Relaxed point defects in PbO2 (Pbcn)

Each is one defect in a periodic cell, named by the atoms that it adds and removes. Nearby atoms may have rearranged, and its site needn't be the most stable one. Unless it was free, the lattice is the bulk crystal's, which may come from another functional.

One interstitial Al atom (AlO48Pb24), relaxed in r2SCAN with the lattice free:
73
Lattice="5.0743 -6.0467 5.5296 5.0528 -6.0455 -5.5086 15.1924 0.0014 0.0295" pbc="T T T"
Pb 10.111 -5.053 -4.2
Pb 4.999 -5.011 -4.175
Pb 15.26 -4.972 -4.062
O 9.024 -6.678 -3.158
O 3.692 -3.628 -3.182
O 13.832 -3.602 -3.176
O 19.045 -6.663 -3.142
O 14.007 -6.609 -3.101
O 8.924 -3.726 -2.866
O 16.519 -8.546 -2.396
O 6.215 -5.592 -2.449
O 21.597 -8.493 -2.32
O 11.602 -8.397 -2.293
O 16.313 -5.432 -2.232
O 11.17 -5.138 -2.175
O 11.32 -2.482 -2.155
Pb 10.169 -7.126 -1.358
Pb 17.747 -4.088 -1.351
Pb 12.647 -10.124 -1.342
Pb 17.728 -10.114 -1.344
Pb 22.825 -10.062 -1.331
Pb 15.226 -7.195 -1.337
Pb 20.215 -7.158 -1.342
Pb 7.288 -4.212 -1.347
Pb 12.97 -4.177 -1.343
Al 10.13 -3.744 -1.349
O 9.112 -5.14 -0.521
O 8.963 -2.472 -0.529
O 14.01 -11.536 -0.41
O 24.142 -11.488 -0.409
O 18.824 -8.455 -0.383
O 8.76 -8.405 -0.386
O 19.164 -5.411 -0.418
O 3.703 -2.439 -0.4
O 13.852 -2.438 -0.391
O 19.094 -11.424 -0.306
O 13.886 -8.552 -0.305
O 14.042 -5.598 -0.294
O 11.348 -3.719 0.177
O 21.619 -9.638 0.445
O 6.299 -6.578 0.36
O 16.573 -3.625 0.43
O 1.149 -0.616 0.396
O 6.292 -0.645 0.43
O 11.581 -9.727 0.531
O 16.548 -9.69 0.467
O 11.273 -6.686 0.468
O 16.382 -6.676 0.467
O 6.439 -3.598 0.482
O 11.313 -0.586 0.472
Pb 7.576 -7.995 1.407
Pb 12.709 -8.012 1.446
Pb 5.032 -5.013 1.405
Pb 15.257 -4.976 1.411
Pb 2.527 -1.951 1.383
Pb 7.71 -1.989 1.364
Pb 12.67 -1.972 1.371
Pb 17.666 -8.042 1.463
Pb 10.18 -5.051 1.503
O 13.757 -3.686 2.286
O 8.973 -6.665 2.374
O 19.093 -6.708 2.376
O 14.059 -6.623 2.382
O 3.727 -3.6 2.354
O 8.805 -3.641 2.365
O 11.511 -8.503 3.21
O 21.618 -8.49 3.205
O 11.348 -5.503 3.25
O 6.236 -5.43 3.171
O 16.438 -5.403 3.186
Pb 10.135 -7.149 4.18
Pb 20.294 -7.095 4.159
Pb 15.217 -6.868 4.188
